Relaxed surfaces of Y5GeS4 (I4/m)

Miller indices refer to the conventional cell with roughly a = 8.9 Å, c = 5.6 Å. A slab's termination, or an adsorbate's site, needn't be the most stable one. Unless it was free, the lattice is the bulk crystal's, which may come from another functional.

A (310) slab (4 Ge, 16 S and 20 Y atoms), relaxed in r2SCAN+rVV10:
40
Lattice="5.5881 0 0 2.794 13.9809 0 0 0 23.7173" pbc="T T F"
Ge 5.588 5.584 7.422
S 2.794 13.959 7.546
S 2.794 2.763 7.641
S 2.794 8.459 7.608
S 5.588 11.183 7.575
Y 2.794 0.001 7.794
Y 2.794 5.592 7.771
Y 5.588 8.368 7.804
Y 5.588 2.799 7.857
Y 2.794 11.2 7.895
Y 5.588 5.6 10.432
Y 0 0.003 10.503
Ge 2.794 -0.001 10.473
Y 2.794 2.801 10.505
S 5.588 2.82 10.525
S 2.794 5.586 10.452
Y 2.794 8.382 10.451
S 5.588 8.386 10.452
S 2.794 11.167 10.5
Y 5.588 11.17 10.496
Y 2.794 5.588 13.212
S 5.588 5.569 13.193
Ge 2.794 8.389 13.245
Y 5.588 8.386 13.214
Y 2.794 11.199 13.222
S 5.588 11.202 13.218
S 0 0.003 13.265
Y 2.794 0.006 13.266
S 2.794 2.802 13.265
Y 5.588 2.789 13.285
Y 5.588 11.17 15.822
Y 5.588 0.021 15.913
Y 2.794 2.796 15.947
Y 5.588 5.589 15.86
Y 2.794 8.387 15.923
S 2.794 5.626 16.077
S 2.794 11.186 16.142
S 5.588 13.911 16.109
S 5.588 8.411 16.171
Ge 5.588 2.804 16.295

A (001) slab (4 Ge, 16 S and 20 Y atoms), relaxed in r2SCAN+rVV10:
40
Lattice="8.8423 0 0 0 8.8423 0 0 0 23.6821" pbc="T T F"
Ge 4.421 4.421 7.38
S 6.193 0.866 7.589
S 0.866 2.649 7.589
S 7.976 6.193 7.589
S 2.649 7.976 7.589
Y 0 0 7.805
Y 3.535 1.791 7.81
Y 7.051 3.535 7.81
Y 1.791 5.308 7.81
Y 5.308 7.051 7.81
Y 4.421 4.421 10.387
Ge 0 0 10.494
Y 6.183 0.901 10.482
S 3.539 1.757 10.453
Y 0.901 2.659 10.482
S 7.085 3.539 10.453
S 1.757 5.303 10.453
Y 7.941 6.183 10.482
S 5.303 7.085 10.453
Y 2.659 7.941 10.482
S 6.179 0.882 13.229
Y 3.52 1.762 13.2
S 0.882 2.664 13.229
Y 7.081 3.52 13.2
Ge 4.421 4.421 13.188
Y 1.762 5.323 13.2
S 7.961 6.179 13.229
Y 5.323 7.081 13.2
S 2.664 7.961 13.229
Y 0 0 13.295
Y 6.212 0.887 15.873
Y 0.887 2.63 15.873
Y 4.421 4.421 15.877
Y 7.956 6.212 15.873
Y 2.63 7.956 15.873
S 3.555 1.772 16.093
S 7.07 3.555 16.093
S 1.772 5.287 16.093
S 5.287 7.07 16.093
Ge 0 0 16.302

A (110) slab (2 Ge, 8 S and 10 Y atoms), relaxed in r2SCAN+rVV10:
20
Lattice="5.5881 0 0 2.794 6.2525 0 0 0 26.5759" pbc="T T F"
S 5.588 1.394 7.564
Y 2.794 1.432 7.827
S 2.794 3.787 8.91
Y 5.588 3.661 9.089
Ge 2.794 0.008 10.109
Y 5.588 0.01 10.129
Y 2.794 2.501 11.452
S 5.588 2.501 11.48
S 2.794 5.004 12.642
Y 5.588 5.031 12.663
S 2.794 1.248 13.934
Y 5.588 1.222 13.913
Y 2.794 3.751 15.124
S 5.588 3.751 15.096
Y 5.588 6.242 16.447
Ge 2.794 6.244 16.467
Y 5.588 2.592 17.487
S 2.794 2.466 17.666
Y 2.794 4.82 18.749
S 5.588 4.859 19.012

A (130) slab (4 Ge, 16 S and 20 Y atoms), relaxed in r2SCAN+rVV10 with the first 18 atoms held:
40
Lattice="5.5881 0 0 2.794 13.9809 0 0 0 27.6224" pbc="T T F"
S 5.588 6.137 11.584
Y 2.794 6.158 11.581
Y 2.794 10.068 12.132
S 5.588 10.071 12.153
Y 0 0 12.698
Ge 2.794 0 12.698
S 2.794 3.91 13.242
Y 5.588 3.913 13.263
S 2.794 7.844 13.811
Y 5.588 7.823 13.814
S 2.794 11.73 14.38
Y 5.588 11.75 14.377
Y 2.794 1.68 14.928
S 5.588 1.683 14.949
Y 2.794 5.592 15.494
Ge 5.588 5.592 15.494
S 5.588 9.502 16.039
Y 2.794 9.505 16.059
S 5.588 6.498 7.604
Y 2.794 6.509 7.882
S 5.588 10.759 8.191
Y 2.794 10.681 8.44
S 2.794 4.339 9.321
Y 5.588 4.537 9.526
Y 5.588 8.35 9.811
Ge 2.794 8.384 9.85
S 2.794 12.341 10.435
Y 5.588 12.168 10.556
S 5.588 2.225 10.963
Y 2.794 2.325 11.142
Y 2.794 13.34 16.502
S 5.588 13.434 16.62
Y 5.588 3.33 16.99
S 2.794 3.332 17.171
Y 5.588 7.414 17.648
S 2.794 7.258 17.754
Y 5.588 11.154 18.172
Ge 2.794 11.342 18.465
Y 2.794 8.984 19.738
S 5.588 8.878 19.964

A (120) slab (6 Ge, 24 S and 30 Y atoms), relaxed in r2SCAN+rVV10 with the first 40 atoms held:
60
Lattice="5.5881 0 0 0 19.772 0 0 0 29.1608" pbc="T T F"
S 0 1.984 11.625
Y 2.794 1.978 11.605
Ge 0 5.932 11.611
Y 2.794 5.932 11.611
S 0 9.879 11.598
Y 2.794 9.885 11.618
Y 2.794 13.834 11.61
S 0 13.854 11.604
S 0 17.781 11.618
Y 2.794 17.801 11.612
S 2.794 0.014 13.582
S 2.794 3.941 13.595
Y 0 3.961 13.589
Y 0 7.91 13.582
S 2.794 7.916 13.602
Y 0 11.863 13.588
Ge 2.794 11.863 13.588
Y 0 15.817 13.595
S 2.794 15.811 13.575
Y 0 19.765 13.588
S 0 1.97 15.552
Y 2.794 1.976 15.572
S 0 5.945 15.559
Y 2.794 5.925 15.565
S 0 9.872 15.572
Y 2.794 9.893 15.567
S 0 13.847 15.579
Y 2.794 13.841 15.559
Ge 0 17.795 15.566
Y 2.794 17.795 15.566
Y 0 0.001 17.536
Y 0 3.954 17.543
Ge 2.794 3.954 17.543
Y 0 7.908 17.549
S 2.794 7.902 17.529
Y 0 11.857 17.542
S 2.794 11.877 17.536
Y 0 15.824 17.544
S 2.794 15.804 17.55
S 2.794 0.007 17.556
S 0 2.054 7.651
Y 2.794 1.983 7.887
Ge 2.794 19.588 9.466
S 2.794 3.975 9.598
S 2.794 8.04 9.592
Y 0 0.054 9.741
Y 0 3.835 9.732
Y 0 7.971 9.837
Y 2.794 1.913 19.314
Y 2.794 6.061 19.416
Y 2.794 13.749 19.351
S 0 5.89 19.539
S 0 13.977 19.529
S 0 1.851 19.561
Ge 0 9.899 19.56
Y 2.794 9.921 19.6
Y 0 7.822 21.288
Y 0 12.015 21.257
S 2.794 12.077 21.525
S 2.794 7.779 21.553

A (150) slab (6 Ge, 24 S and 30 Y atoms), relaxed in r2SCAN+rVV10 with the first 26 atoms held:
60
Lattice="5.5881 0 0 2.794 22.5436 0 0 0 27.8035" pbc="T T F"
Y 0 0 11.827
Ge 2.794 0 11.827
S 2.794 16.316 12.171
Y 5.588 16.295 12.171
Y 2.794 10.061 12.514
S 5.588 10.061 12.535
S 2.794 3.812 12.852
Y 5.588 3.812 12.873
S 2.794 20.101 13.217
Y 5.588 20.122 13.217
Y 2.794 13.873 13.561
Ge 5.588 13.873 13.561
S 2.794 7.645 13.905
Y 5.588 7.624 13.905
Y 2.794 1.39 14.248
S 5.588 1.39 14.269
Y 2.794 17.685 14.607
S 5.588 17.685 14.586
S 2.794 11.43 14.951
Y 5.588 11.451 14.951
Y 2.794 5.202 15.295
Ge 5.588 5.202 15.295
Y 2.794 21.497 15.639
S 5.588 21.518 15.639
S 2.794 15.263 16.004
Y 5.588 15.263 15.983
S 5.588 7.081 7.59
Y 2.794 7.056 7.864
S 5.588 11.233 8.69
Y 2.794 11.129 8.925
S 2.794 4.73 9.028
Y 5.588 4.926 9.289
S 2.794 20.97 9.342
Y 5.588 20.962 9.615
Y 5.588 8.647 10.005
Ge 2.794 8.676 10.047
S 5.588 2.426 10.38
Y 2.794 2.504 10.57
S 5.588 18.596 10.731
Y 2.794 18.772 10.972
S 2.794 12.525 11.111
Y 5.588 12.345 11.209
Y 2.794 6.243 11.481
S 5.588 6.273 11.542
Y 2.794 9.071 16.335
S 5.588 9.061 16.269
Y 5.588 2.774 16.5
S 2.794 2.758 16.68
Y 5.588 19.049 16.905
Ge 2.794 19.206 17.219
Y 2.794 12.775 17.254
S 5.588 12.861 17.385
Y 5.588 6.79 17.631
S 2.794 6.61 17.722
Y 2.794 16.724 18.241
S 5.588 16.672 18.4
Y 5.588 10.402 18.627
Ge 2.794 10.56 18.955
Y 2.794 8.058 19.914
S 5.588 7.923 20.119

A (100) slab (3 Ge, 12 S and 15 Y atoms), relaxed in r2SCAN+rVV10 with the first 10 atoms held:
30
Lattice="5.5881 0 0 0 8.8423 0 0 0 27.6982" pbc="T T F"
Y 2.794 2.647 12.071
S 0 2.668 12.075
Y 0 0 12.959
Ge 2.794 0 12.959
S 0 6.174 13.843
Y 2.794 6.195 13.847
Y 0 3.533 14.733
S 2.794 3.537 14.712
S 0 0.884 15.627
Y 2.794 0.888 15.606
S 2.794 7.057 7.645
Y 0 6.975 7.811
Ge 0 4.34 8.342
Y 2.794 4.446 8.657
S 2.794 1.779 9.405
Y 0 1.826 9.542
S 0 7.964 10.299
Y 2.794 8.006 10.26
Y 0 5.301 11.159
S 2.794 5.322 11.216
S 2.794 7.054 16.433
Y 0 7.069 16.49
Ge 0 4.41 17.435
Y 2.794 4.393 17.462
Y 0 1.698 18.132
S 2.794 1.739 18.326
Y 2.794 7.924 18.916
S 0 8.059 19.203
Y 0 5.546 19.891
S 2.794 5.481 20.147
